Relaxed point defects in Ca8Ta16O31 (Cm)

Each is one defect in a periodic cell, named by the atoms that it adds and removes. Nearby atoms may have rearranged, and its site needn't be the most stable one. Unless it was free, the lattice is the bulk crystal's, which may come from another functional.

One Ca vacancy (Ca15O62Ta32, charge -2), loosely relaxed in r2SCAN:
109
Lattice="10.0637 0 0.0005 0 11.6274 0 0.0006 0 11.9421" pbc="T T T"
Ca 0.973 0.001 0.045
Ca 5.982 0.001 0.042
Ca 0.965 5.815 0.045
Ca 6.014 5.815 0.053
O 7.598 0.001 1.643
O 0.037 1.488 1.629
O 5.059 1.475 1.63
O 0.032 4.341 1.644
O 5.073 4.339 1.634
O 0.032 7.288 1.644
O 5.073 7.289 1.634
O 0.037 10.141 1.628
O 5.059 10.154 1.63
O 2.568 0.001 1.659
O 2.576 2.918 1.693
O 7.619 2.921 1.698
O 2.553 5.815 1.664
O 7.591 5.814 1.684
O 2.575 8.712 1.693
O 7.619 8.707 1.698
Ta 9.264 0 2.932
Ta 4.232 5.814 2.948
Ta 4.223 0 2.991
Ta 1.738 1.446 2.979
Ta 6.759 1.454 2.965
Ta 4.234 2.903 3.013
Ta 9.26 2.907 3.033
Ta 1.73 4.361 2.988
Ta 6.762 4.357 3
Ta 9.264 5.814 2.964
Ta 1.731 7.267 2.988
Ta 6.762 7.271 3
Ta 4.234 8.724 3.012
Ta 9.261 8.721 3.033
Ta 1.738 10.183 2.979
Ta 6.76 10.174 2.965
O 2.546 0.001 4.226
O 7.614 0.001 4.25
O 0.032 1.423 4.326
O 5.091 1.451 4.255
O 2.561 2.915 4.289
O 7.572 2.895 4.311
O 5.068 4.373 4.336
O 2.586 5.814 4.273
O 7.612 5.814 4.292
O 5.068 7.255 4.336
O 2.561 8.714 4.289
O 7.572 8.734 4.311
O 0.033 10.206 4.327
O 5.092 10.177 4.254
O 0.042 4.382 4.35
O 0.043 7.247 4.35
Ca 5.899 2.731 5.941
Ca 1.019 2.839 5.927
Ca 1.019 8.79 5.927
Ca 5.898 8.896 5.941
Ca 9.088 0.001 6.012
Ca 4.104 5.813 6.017
Ca 9.099 5.814 6.032
O 7.504 0.001 7.633
O 10.03 1.469 7.611
O 5.002 4.341 7.618
O 10.028 4.319 7.6
O 2.485 5.815 7.629
O 5.003 7.29 7.618
O 10.028 7.311 7.599
O 10.028 10.161 7.61
O 4.996 1.505 7.687
O 2.466 2.909 7.681
O 7.484 2.91 7.675
O 2.466 8.72 7.681
O 7.482 8.719 7.675
O 4.994 10.125 7.687
Ta 0.828 0.001 8.913
Ta 5.814 0.001 8.901
Ta 3.303 1.438 8.937
Ta 8.335 4.366 8.95
Ta 0.8 5.815 8.9
Ta 5.854 5.816 8.913
Ta 8.334 7.263 8.949
Ta 3.302 10.193 8.937
Ta 8.329 1.452 8.961
Ta 0.807 2.898 8.991
Ta 5.841 2.917 9.009
Ta 3.307 4.364 8.963
Ta 3.307 7.266 8.963
Ta 0.806 8.733 8.991
Ta 5.839 8.715 9.009
Ta 8.328 10.179 8.96
O 7.472 0.001 10.237
O 2.447 5.814 10.239
O 2.459 0.001 10.257
O 4.994 1.421 10.311
O 10.036 1.43 10.309
O 2.473 2.897 10.278
O 7.513 2.916 10.29
O 5.008 4.398 10.317
O 10.034 4.396 10.298
O 7.501 5.814 10.255
O 5.008 7.23 10.317
O 10.033 7.232 10.298
O 2.471 8.732 10.277
O 7.514 8.712 10.288
O 4.994 10.208 10.312
O 10.036 10.199 10.309
Ca 4.065 2.901 11.887
Ca 9.11 2.911 11.894
Ca 4.064 8.727 11.886
Ca 9.11 8.717 11.894

One Ta vacancy (Ca16O62Ta31, charge +1), loosely relaxed in r2SCAN:
109
Lattice="10.0637 0 0.0005 0 11.6274 0 0.0006 0 11.9421" pbc="T T T"
Ca 0.981 5.813 0.026
Ca 6.017 5.813 0.026
Ca 0.828 0.001 0.094
O 5.11 4.327 1.647
O 5.112 7.3 1.648
O 2.397 0 1.736
O 7.395 0.001 1.697
O 5.012 1.471 1.662
O 0.118 1.622 1.681
O 2.598 2.931 1.732
O 0.051 4.359 1.67
O 2.594 5.813 1.658
O 7.596 5.815 1.683
O 0.051 7.267 1.669
O 2.599 8.695 1.733
O 0.119 10.004 1.68
O 5.013 10.156 1.663
O 7.677 2.807 1.766
O 7.68 8.825 1.767
Ta 4.277 5.813 2.947
Ta 4.131 0 2.953
Ta 6.672 1.381 2.983
Ta 1.701 1.553 2.996
Ta 4.244 2.928 3.03
Ta 9.349 2.929 3.042
Ta 6.798 4.33 2.993
Ta 1.765 4.398 2.991
Ta 9.263 5.813 2.955
Ta 1.765 7.228 2.991
Ta 6.798 7.298 2.992
Ta 4.245 8.699 3.03
Ta 9.352 8.697 3.043
Ta 1.701 10.072 2.996
Ta 6.674 10.247 2.983
O 2.457 -0.001 4.257
O 7.402 0.001 4.263
O 5.012 1.423 4.313
O 0.121 1.578 4.33
O 7.632 2.8 4.271
O 2.572 2.933 4.292
O 0.054 4.408 4.319
O 5.111 4.381 4.327
O 2.624 5.813 4.277
O 7.617 5.814 4.278
O 0.054 7.217 4.32
O 5.114 7.247 4.326
O 2.573 8.693 4.291
O 7.634 8.832 4.27
O 0.123 10.047 4.332
O 5.012 10.204 4.313
Ca 9.104 11.626 5.774
Ca 6.027 2.884 5.937
Ca 6.028 8.742 5.937
Ca 4.002 -0.001 6.044
Ca 0.992 2.934 5.969
Ca 4.096 5.813 6.036
Ca 0.992 8.691 5.97
Ca 9.079 5.813 6.056
O 7.527 0 7.587
O 4.978 1.494 7.587
O 10.037 1.468 7.595
O 5.004 4.337 7.605
O 10.022 4.325 7.605
O 2.477 5.814 7.626
O 5.005 7.29 7.606
O 10.022 7.302 7.604
O 4.978 10.133 7.588
O 10.037 10.159 7.594
O 2.469 2.901 7.684
O 7.497 2.923 7.664
O 2.47 8.726 7.684
O 7.496 8.704 7.664
Ta 0.805 0 8.9
Ta 5.833 0 8.872
Ta 8.337 1.447 8.924
Ta 0.798 5.814 8.904
Ta 5.846 5.814 8.906
Ta 8.337 10.181 8.924
Ta 3.297 1.449 8.964
Ta 0.805 2.897 8.993
Ta 5.839 2.913 8.984
Ta 3.304 4.362 8.955
Ta 8.337 4.361 8.956
Ta 3.304 7.265 8.955
Ta 8.336 7.267 8.956
Ta 0.805 8.731 8.993
Ta 5.839 8.715 8.985
Ta 3.298 10.178 8.964
O 7.479 0 10.197
O 2.454 5.813 10.229
O 7.492 5.813 10.244
O 2.436 0 10.263
O 5.002 1.42 10.285
O 10.021 1.423 10.29
O 2.469 2.912 10.284
O 7.503 2.898 10.269
O 5.009 4.387 10.3
O 10.032 4.393 10.301
O 5.008 7.24 10.301
O 10.031 7.233 10.301
O 2.468 8.714 10.284
O 7.504 8.729 10.269
O 5.002 10.207 10.286
O 10.021 10.204 10.29
Ca 5.969 0 11.93
Ca 4.064 2.911 11.87
Ca 9.105 2.895 11.882
Ca 4.064 8.716 11.869
Ca 9.106 8.732 11.882

One Ta vacancy (Ca16O62Ta31, charge -1, atomic moments summing to 1.4 μB), loosely relaxed in r2SCAN:
109
Lattice="10.0637 0 0.0005 0 11.6274 0 0.0006 0 11.9421" pbc="T T T"
Ca 5.978 0 0.028
Ca 0.969 5.814 0.046
Ca 0.831 0 0.141
Ca 6.012 5.814 0.05
O 5.034 1.481 1.646
O 5.088 4.33 1.64
O 5.087 7.296 1.641
O 0.11 10.013 1.65
O 5.034 10.147 1.645
O 2.487 -0.001 1.689
O 7.433 0.001 1.693
O 0.109 1.615 1.653
O 2.593 2.921 1.717
O 7.64 2.867 1.732
O 0.041 4.358 1.652
O 2.575 5.814 1.659
O 7.593 5.814 1.676
O 0.041 7.27 1.653
O 2.594 8.705 1.718
O 7.64 8.758 1.73
Ta 4.176 0 2.949
Ta 4.253 5.813 2.947
Ta 6.732 1.393 2.985
Ta 1.691 1.493 2.993
Ta 4.232 2.913 3.029
Ta 9.315 2.896 3.036
Ta 6.783 4.341 2.992
Ta 1.746 4.375 2.988
Ta 9.264 5.815 2.955
Ta 1.746 7.252 2.988
Ta 6.783 7.285 2.992
Ta 4.234 8.715 3.029
Ta 9.313 8.733 3.036
Ta 1.69 10.134 2.993
Ta 6.734 10.231 2.985
O 2.53 -0.001 4.28
O 7.409 0.001 4.286
O 5.029 1.432 4.329
O 0.113 1.569 4.348
O 2.569 2.925 4.301
O 7.609 2.862 4.298
O 0.047 4.406 4.334
O 5.088 4.384 4.337
O 2.6 5.814 4.277
O 7.613 5.814 4.285
O 0.047 7.221 4.334
O 5.088 7.242 4.335
O 2.57 8.702 4.3
O 7.608 8.763 4.299
O 5.03 10.196 4.33
O 0.114 10.059 4.351
Ca 9.119 11.626 5.704
Ca 0.989 2.929 5.942
Ca 6.018 2.888 5.918
Ca 0.989 8.698 5.941
Ca 6.017 8.739 5.918
Ca 4.044 0 6.017
Ca 4.085 5.813 6.017
Ca 9.093 5.814 6.027
O 7.529 0 7.595
O 4.982 1.494 7.596
O 10.041 1.467 7.604
O 5.002 4.343 7.61
O 10.022 4.327 7.608
O 2.478 5.813 7.63
O 5.003 7.284 7.611
O 10.023 7.301 7.607
O 4.981 10.134 7.596
O 10.041 10.16 7.603
O 2.47 2.902 7.684
O 7.496 2.923 7.665
O 2.471 8.726 7.683
O 7.494 8.704 7.665
Ta 0.812 0 8.903
Ta 5.837 0 8.881
Ta 8.339 1.446 8.925
Ta 0.798 5.814 8.907
Ta 5.854 5.814 8.909
Ta 8.339 10.182 8.925
Ta 3.296 1.442 8.961
Ta 0.806 2.896 8.991
Ta 5.841 2.913 8.986
Ta 3.305 4.362 8.959
Ta 8.335 4.364 8.955
Ta 3.305 7.266 8.959
Ta 8.335 7.264 8.955
Ta 0.807 8.733 8.991
Ta 5.84 8.715 8.986
Ta 3.297 10.185 8.962
O 7.482 -0.001 10.203
O 2.452 5.813 10.234
O 2.439 0 10.265
O 5.003 1.419 10.286
O 10.023 1.424 10.287
O 2.473 2.909 10.281
O 7.509 2.899 10.267
O 5.01 4.386 10.303
O 10.031 4.392 10.298
O 7.493 5.813 10.254
O 5.009 7.24 10.303
O 10.03 7.235 10.298
O 2.472 8.717 10.281
O 7.51 8.727 10.266
O 5.003 10.207 10.287
O 10.024 10.202 10.287
Ca 4.063 2.899 11.893
Ca 9.113 2.893 11.911
Ca 4.062 8.728 11.893
Ca 9.114 8.734 11.911

One Ta vacancy (Ca16O62Ta31, charge -3), loosely relaxed in r2SCAN:
109
Lattice="10.0637 0 0.0005 0 11.6274 0 0.0006 0 11.9421" pbc="T T T"
Ca 5.989 -0.001 0.065
Ca 0.963 5.813 0.064
Ca 6.01 5.814 0.069
Ca 0.825 -0.001 0.194
O 5.049 1.489 1.625
O 0.102 1.612 1.63
O 5.073 4.333 1.63
O 0.034 4.36 1.632
O 0.035 7.267 1.633
O 5.071 7.291 1.632
O 0.102 10.016 1.625
O 5.047 10.138 1.621
O 7.468 0 1.693
O 2.592 2.922 1.699
O 7.614 2.909 1.705
O 2.564 5.814 1.658
O 7.591 5.813 1.669
O 2.594 8.703 1.699
O 7.614 8.714 1.706
O 2.548 11.626 1.657
Ta 4.236 5.811 2.946
Ta 4.207 11.626 2.944
Ta 1.688 1.447 2.991
Ta 6.784 1.41 2.989
Ta 4.227 2.902 3.028
Ta 9.281 2.872 3.032
Ta 6.773 4.347 2.992
Ta 1.732 4.357 2.987
Ta 9.266 5.813 2.955
Ta 1.733 7.269 2.987
Ta 6.772 7.276 2.992
Ta 4.227 8.725 3.028
Ta 9.28 8.755 3.033
Ta 1.688 10.178 2.99
Ta 6.783 10.212 2.988
O 5.038 1.439 4.346
O 2.575 2.929 4.318
O 7.594 2.91 4.322
O 5.072 4.389 4.346
O 2.586 5.814 4.275
O 7.609 5.813 4.29
O 5.07 7.235 4.344
O 2.575 8.696 4.317
O 7.594 8.712 4.32
O 2.576 11.625 4.294
O 7.411 11.626 4.302
O 0.11 1.563 4.363
O 0.043 4.41 4.354
O 0.044 7.215 4.353
O 0.11 10.067 4.365
O 5.037 10.189 4.35
Ca 9.133 -0.001 5.631
Ca 0.988 2.928 5.916
Ca 6.01 2.887 5.897
Ca 0.987 8.7 5.914
Ca 6.009 8.741 5.897
Ca 4.073 0 5.995
Ca 4.075 5.813 6
Ca 9.099 5.815 6.006
O 7.528 0.001 7.605
O 4.984 1.494 7.603
O 10.043 1.467 7.614
O 4.999 4.347 7.612
O 10.021 4.33 7.611
O 2.478 5.814 7.632
O 5 7.282 7.612
O 10.021 7.299 7.61
O 4.983 10.135 7.603
O 10.042 10.162 7.613
O 2.47 2.902 7.684
O 7.494 2.924 7.666
O 2.471 8.726 7.683
O 7.492 8.705 7.665
Ta 0.811 0.001 8.91
Ta 5.838 0.001 8.888
Ta 8.341 1.446 8.927
Ta 0.797 5.815 8.909
Ta 5.854 5.815 8.912
Ta 8.34 10.184 8.926
Ta 3.298 1.442 8.961
Ta 0.806 2.896 8.99
Ta 5.841 2.915 8.986
Ta 3.305 4.362 8.96
Ta 8.334 4.368 8.953
Ta 3.305 7.267 8.96
Ta 8.333 7.262 8.953
Ta 0.807 8.734 8.99
Ta 5.84 8.715 8.986
Ta 3.299 10.186 8.962
O 7.483 0 10.207
O 2.451 5.814 10.236
O 2.442 0 10.263
O 5.005 1.421 10.285
O 10.023 1.428 10.286
O 2.475 2.91 10.279
O 7.513 2.902 10.264
O 5.009 4.386 10.304
O 10.03 4.391 10.295
O 7.491 5.814 10.258
O 5.008 7.242 10.303
O 10.029 7.236 10.294
O 2.474 8.717 10.28
O 7.513 8.726 10.263
O 5.005 10.206 10.286
O 10.023 10.199 10.285
Ca 4.064 2.888 11.913
Ca 9.119 2.893 11.939
Ca 4.063 8.738 11.913
Ca 9.12 8.734 11.939

One Ta vacancy (Ca16O62Ta31, charge -5), loosely relaxed in r2SCAN:
109
Lattice="10.0637 0 0.0005 0 11.6274 0 0.0006 0 11.9421" pbc="T T T"
Ca 0.97 11.61 0.008
O 0.051 1.497 1.643
O 0.048 4.364 1.624
O 5.073 4.357 1.63
O 7.589 5.847 1.648
O 0.052 7.312 1.633
O 5.076 7.313 1.624
O 2.57 0.024 1.709
O 7.599 0.02 1.665
O 5.064 1.472 1.659
O 2.582 2.922 1.699
O 7.627 2.931 1.673
O 2.56 5.842 1.655
O 7.627 8.745 1.698
O 2.585 8.754 1.709
O 0.049 10.164 1.658
O 5.063 10.185 1.661
Ta 9.271 0.022 2.947
Ta 4.238 5.835 2.933
Ta 9.268 5.842 2.934
Ta 4.237 0.027 3.018
Ta 1.742 1.475 3
Ta 6.766 1.477 2.969
Ta 4.239 2.926 3
Ta 9.269 2.932 2.997
Ta 1.739 4.383 2.973
Ta 6.768 4.382 2.96
Ta 1.74 7.291 2.981
Ta 6.767 7.293 2.978
Ta 4.242 8.746 3.016
Ta 9.271 8.743 3.03
Ta 1.746 10.206 3.011
Ta 6.768 10.197 2.981
O 2.569 0.045 4.313
O 7.627 0.029 4.261
O 0.026 1.457 4.319
O 5.097 1.5 4.293
O 2.551 2.941 4.306
O 7.607 2.938 4.272
O 0.026 4.431 4.307
O 5.084 4.402 4.302
O 2.591 5.834 4.256
O 7.615 5.833 4.26
O 0.048 7.266 4.333
O 5.078 7.264 4.318
O 2.57 8.727 4.299
O 7.583 8.741 4.306
O 0.042 10.217 4.336
O 5.104 10.191 4.283
Ca 0.829 2.988 5.92
Ca 6.064 2.869 5.952
Ca 4.09 5.781 6.042
Ca 1.039 8.799 5.981
Ca 5.914 8.848 5.97
Ca 9.061 5.867 6.054
Ca 9.116 11.594 6.064
Ca 3.276 0.96 6.837
O 5.247 1.479 7.517
O 2.413 2.954 7.479
O 9.999 4.318 7.549
O 10.03 1.424 7.556
O 7.556 2.879 7.647
O 5.023 4.295 7.563
O 2.475 5.788 7.585
O 4.998 7.257 7.596
O 10.027 7.281 7.58
O 4.998 10.076 7.646
O 9.991 10.075 7.602
O 7.529 11.563 7.628
O 2.466 8.637 7.678
O 7.483 8.672 7.662
Ta 8.362 1.405 8.95
Ta 3.306 4.25 8.912
Ta 8.355 4.317 8.935
Ta 0.809 5.76 8.877
Ta 5.843 5.751 8.895
Ta 8.33 7.215 8.947
Ta 0.875 11.565 8.923
Ta 5.784 11.62 8.895
Ta 0.882 2.803 8.954
Ta 5.838 2.853 8.983
Ta 3.301 7.21 8.95
Ta 0.807 8.677 9.001
Ta 5.83 8.685 9.003
Ta 8.33 10.133 8.963
Ta 3.279 10.177 8.962
O 2.457 5.766 10.207
O 7.513 11.582 10.24
O 10.053 1.4 10.317
O 7.551 2.883 10.28
O 2.379 3.015 10.308
O 5.003 4.362 10.299
O 10.031 4.379 10.294
O 7.497 5.767 10.251
O 5.003 7.196 10.322
O 10.024 7.173 10.309
O 2.451 8.605 10.307
O 7.498 8.663 10.298
O 10.002 10.122 10.336
O 5.031 10.184 10.326
O 5.19 1.4 10.364
O 2.376 11.375 10.354
Ca 3.99 2.726 11.694
Ca 9.154 2.897 11.823
Ca 4.051 8.758 11.837
Ca 6.013 0.007 11.929
Ca 1.005 5.78 11.922
Ca 5.971 5.772 11.938
Ca 9.106 8.676 11.86

One Ta vacancy (Ca16O62Ta31, charge -2, atomic moments summing to 0.7 μB), loosely relaxed in r2SCAN:
109
Lattice="10.0637 0 0.0005 0 11.6274 0 0.0006 0 11.9421" pbc="T T T"
Ca 5.984 0.001 0.043
Ca 0.966 5.813 0.055
Ca 6.01 5.813 0.059
Ca 0.824 11.626 0.16
O 5.039 1.483 1.634
O 0.11 1.612 1.629
O 5.077 4.333 1.635
O 0.038 4.358 1.643
O 0.04 7.269 1.646
O 5.078 7.296 1.636
O 0.117 10.004 1.615
O 5.041 10.147 1.635
O 7.453 -0.001 1.68
O 2.589 2.921 1.712
O 7.625 2.896 1.717
O 2.57 5.813 1.658
O 7.591 5.816 1.672
O 2.591 8.706 1.714
O 7.63 8.735 1.719
O 2.508 11.626 1.676
Ta 4.189 0.001 2.946
Ta 4.245 5.813 2.947
Ta 6.767 1.4 2.986
Ta 1.682 1.472 2.99
Ta 4.231 2.906 3.028
Ta 9.295 2.879 3.036
Ta 6.773 4.348 2.993
Ta 1.738 4.369 2.988
Ta 9.264 5.814 2.955
Ta 1.74 7.258 2.988
Ta 6.775 7.281 2.993
Ta 4.231 8.721 3.028
Ta 9.297 8.748 3.036
Ta 1.687 10.155 2.989
Ta 6.767 10.232 2.987
O 7.413 -0.001 4.306
O 5.032 1.433 4.338
O 2.566 2.923 4.304
O 7.599 2.893 4.31
O 0.045 4.409 4.344
O 5.076 4.386 4.342
O 2.594 5.814 4.277
O 7.61 5.816 4.288
O 0.046 7.219 4.341
O 5.078 7.242 4.341
O 2.568 8.702 4.302
O 7.603 8.738 4.308
O 5.034 10.196 4.338
O 2.547 11.626 4.284
O 0.118 1.562 4.367
O 0.121 10.058 4.378
Ca 9.131 11.623 5.676
Ca 0.987 2.931 5.931
Ca 6.013 2.885 5.907
Ca 0.99 8.692 5.932
Ca 6.015 8.743 5.908
Ca 4.055 0 6.005
Ca 4.082 5.814 6.01
Ca 9.096 5.813 6.015
O 7.527 0 7.602
O 4.982 1.494 7.599
O 10.043 1.467 7.61
O 5.001 4.345 7.611
O 10.021 4.329 7.61
O 2.479 5.814 7.631
O 5.002 7.283 7.612
O 10.022 7.299 7.609
O 4.982 10.134 7.6
O 10.043 10.159 7.61
O 2.47 2.902 7.684
O 7.495 2.923 7.665
O 2.473 8.726 7.684
O 7.494 8.704 7.665
Ta 0.814 0 8.905
Ta 5.836 0 8.885
Ta 8.34 1.446 8.925
Ta 0.798 5.814 8.908
Ta 5.854 5.814 8.911
Ta 8.34 10.182 8.925
Ta 3.296 1.44 8.96
Ta 0.807 2.896 8.991
Ta 5.841 2.914 8.985
Ta 3.305 4.362 8.96
Ta 8.335 4.365 8.955
Ta 3.305 7.266 8.96
Ta 8.334 7.262 8.954
Ta 0.808 8.733 8.991
Ta 5.841 8.715 8.986
Ta 3.297 10.187 8.961
O 7.483 -0.001 10.204
O 2.452 5.813 10.236
O 2.441 0 10.265
O 5.003 1.421 10.285
O 10.023 1.425 10.284
O 2.474 2.909 10.28
O 7.511 2.899 10.265
O 5.01 4.385 10.304
O 10.031 4.391 10.297
O 7.492 5.813 10.256
O 5.009 7.241 10.304
O 10.03 7.234 10.296
O 2.474 8.718 10.281
O 7.512 8.726 10.264
O 5.003 10.205 10.286
O 10.023 10.201 10.284
Ca 4.062 2.892 11.904
Ca 9.117 2.892 11.924
Ca 4.062 8.736 11.904
Ca 9.119 8.733 11.922

One Ta vacancy (Ca16O62Ta31, charge -4, atomic moments summing to 0.7 μB), loosely relaxed in r2SCAN:
109
Lattice="10.0637 0 0.0005 0 11.6274 0 0.0006 0 11.9421" pbc="T T T"
Ca 5.989 0 0.068
Ca 0.964 5.814 0.062
Ca 6.009 5.815 0.061
Ca 0.822 11.625 0.201
O 5.047 1.488 1.621
O 0.101 1.615 1.611
O 5.071 4.334 1.625
O 0.035 4.361 1.631
O 0.035 7.264 1.632
O 5.069 7.289 1.626
O 0.099 10.009 1.609
O 5.047 10.137 1.616
O 7.473 -0.001 1.68
O 2.591 2.923 1.693
O 7.611 2.912 1.702
O 2.562 5.813 1.658
O 7.591 5.811 1.666
O 2.592 8.701 1.695
O 7.608 8.706 1.699
O 2.558 11.624 1.652
Ta 4.234 5.811 2.944
Ta 4.21 11.624 2.944
Ta 1.685 1.435 2.989
Ta 6.791 1.408 2.99
Ta 4.224 2.899 3.026
Ta 9.279 2.865 3.033
Ta 6.771 4.345 2.99
Ta 1.731 4.353 2.987
Ta 9.266 5.813 2.958
Ta 1.731 7.271 2.987
Ta 6.77 7.275 2.99
Ta 4.225 8.726 3.026
Ta 9.272 8.76 3.033
Ta 1.683 10.188 2.989
Ta 6.793 10.209 2.989
O 5.035 1.439 4.35
O 2.576 2.93 4.321
O 7.59 2.915 4.323
O 5.069 4.388 4.345
O 2.587 5.812 4.274
O 7.604 5.81 4.289
O 5.067 7.234 4.343
O 2.576 8.694 4.32
O 7.59 8.703 4.325
O 2.581 11.624 4.297
O 7.405 11.626 4.321
O 0.111 1.562 4.38
O 0.043 4.411 4.359
O 0.044 7.213 4.359
O 0.11 10.063 4.382
O 5.036 10.186 4.352
Ca 9.134 11.625 5.63
Ca 0.988 2.932 5.916
Ca 6.009 2.887 5.898
Ca 0.986 8.693 5.914
Ca 6.008 8.737 5.897
Ca 4.071 0.001 5.996
Ca 4.073 5.816 6
Ca 9.08 5.807 6.019
O 7.525 0.002 7.607
O 4.988 1.498 7.603
O 10.046 1.467 7.615
O 5.003 4.349 7.602
O 10.026 4.324 7.612
O 2.475 5.814 7.63
O 4.99 7.297 7.604
O 10.02 7.301 7.608
O 4.98 10.139 7.6
O 10.042 10.162 7.611
O 2.474 2.908 7.683
O 7.499 2.914 7.667
O 2.469 8.725 7.684
O 7.487 8.728 7.661
Ta 0.817 0.001 8.907
Ta 5.832 0.003 8.891
Ta 8.344 1.442 8.931
Ta 0.79 5.812 8.912
Ta 5.863 5.828 8.893
Ta 8.323 7.275 8.944
Ta 8.341 10.188 8.927
Ta 3.3 1.444 8.959
Ta 0.812 2.896 8.993
Ta 5.849 2.918 8.988
Ta 3.311 4.367 8.959
Ta 8.34 4.356 8.965
Ta 3.304 7.266 8.959
Ta 0.804 8.732 8.99
Ta 5.838 8.724 8.986
Ta 3.293 10.193 8.959
O 7.483 -0.001 10.211
O 2.455 5.813 10.238
O 7.491 5.821 10.249
O 2.441 0.003 10.266
O 5.01 1.422 10.289
O 10.028 1.426 10.288
O 2.482 2.912 10.279
O 7.51 2.886 10.274
O 5.016 4.383 10.305
O 10.046 4.389 10.307
O 5.01 7.244 10.303
O 10.034 7.233 10.298
O 2.475 8.717 10.279
O 7.511 8.734 10.264
O 5.004 10.211 10.291
O 10.026 10.198 10.286
Ca 4.069 2.887 11.912
Ca 9.122 2.891 11.939
Ca 4.064 8.74 11.913
Ca 9.119 8.731 11.939

One interstitial Ca atom (Ca17O62Ta32, charge +2), loosely relaxed in r2SCAN:
111
Lattice="10.0637 0 0.0005 0 11.6274 0 0.0006 0 11.9421" pbc="T T T"
Ca 0.955 5.802 0.047
Ca 6.049 5.803 0.044
Ca 6.018 11.617 0.059
O 5.065 1.472 1.645
O 0.025 4.317 1.643
O 0.026 7.294 1.642
O 5.064 10.139 1.645
O 2.486 11.618 1.64
O 0.038 1.504 1.67
O 2.58 2.859 1.655
O 7.582 2.902 1.737
O 5.087 4.336 1.653
O 2.55 5.805 1.661
O 7.591 5.806 1.688
O 5.087 7.274 1.653
O 7.582 8.711 1.737
O 2.58 8.752 1.656
O 0.039 10.107 1.671
O 7.576 11.62 1.691
Ta 4.222 5.805 2.945
Ta 9.255 11.619 2.942
Ta 1.714 1.441 3.028
Ta 6.751 1.443 3.009
Ta 4.225 2.894 3.03
Ta 9.253 2.902 3.05
Ta 1.725 4.352 2.978
Ta 6.758 4.357 3.015
Ta 9.262 5.806 2.958
Ta 1.725 7.258 2.979
Ta 6.757 7.255 3.015
Ta 4.227 8.715 3.031
Ta 9.253 8.708 3.05
Ta 1.713 10.169 3.03
Ta 6.751 10.168 3.009
Ta 4.22 11.619 2.95
O 0.023 1.417 4.349
O 5.051 1.414 4.34
O 2.555 2.908 4.306
O 7.578 2.898 4.322
O 0.045 4.381 4.339
O 5.05 4.379 4.331
O 2.57 5.805 4.25
O 7.61 5.806 4.293
O 0.045 7.23 4.339
O 5.05 7.231 4.331
O 2.556 8.701 4.306
O 7.578 8.714 4.322
O 0.021 10.193 4.35
O 5.05 10.196 4.341
O 2.577 11.62 4.295
O 7.608 11.619 4.273
Ca 0.976 2.887 5.944
Ca 5.989 2.909 5.929
Ca 0.976 8.719 5.944
Ca 5.988 8.697 5.929
Ca 4.035 5.802 6.011
Ca 9.1 5.802 6.025
Ca 4.055 11.616 6.035
Ca 9.085 11.616 6.031
O 4.966 1.468 7.624
O 4.975 4.327 7.607
O 10.02 4.305 7.616
O 2.461 5.8 7.649
O 4.976 7.273 7.608
O 10.021 7.295 7.616
O 4.965 10.133 7.624
O 10.037 1.44 7.665
O 2.452 2.875 7.714
O 7.493 2.885 7.674
O 2.452 8.725 7.715
O 7.491 8.714 7.673
O 10.036 10.161 7.663
O 7.506 11.613 7.658
Ta 8.323 4.355 8.938
Ta 0.785 5.8 8.914
Ta 5.847 5.8 8.881
Ta 8.322 7.245 8.936
Ta 5.823 11.613 8.916
Ta 3.297 1.43 8.985
Ta 8.322 1.439 8.976
Ta 0.789 2.897 9.008
Ta 5.827 2.901 8.974
Ta 3.295 4.356 8.97
Ta 3.295 7.245 8.971
Ta 0.79 8.705 9.009
Ta 5.826 8.7 8.973
Ta 3.298 10.17 8.987
Ta 8.322 10.16 8.975
Ta 0.789 11.614 8.994
O 2.445 5.799 10.24
O 7.487 5.8 10.228
O 7.463 11.612 10.238
O 5 1.413 10.306
O 7.458 2.908 10.266
O 5.028 4.401 10.279
O 10.007 4.382 10.302
O 5.027 7.199 10.279
O 10.006 7.216 10.301
O 7.458 8.69 10.264
O 5.002 10.186 10.306
O 10 1.469 10.351
O 2.495 2.903 10.359
O 2.493 8.696 10.36
O 9.998 10.128 10.351
O 2.453 11.613 10.376
Ca 1.62 1.497 11.922
Ca 4.318 2.995 11.898
Ca 8.927 2.969 11.91
Ca 4.317 8.611 11.897
Ca 8.925 8.628 11.909
Ca 1.616 10.103 11.924
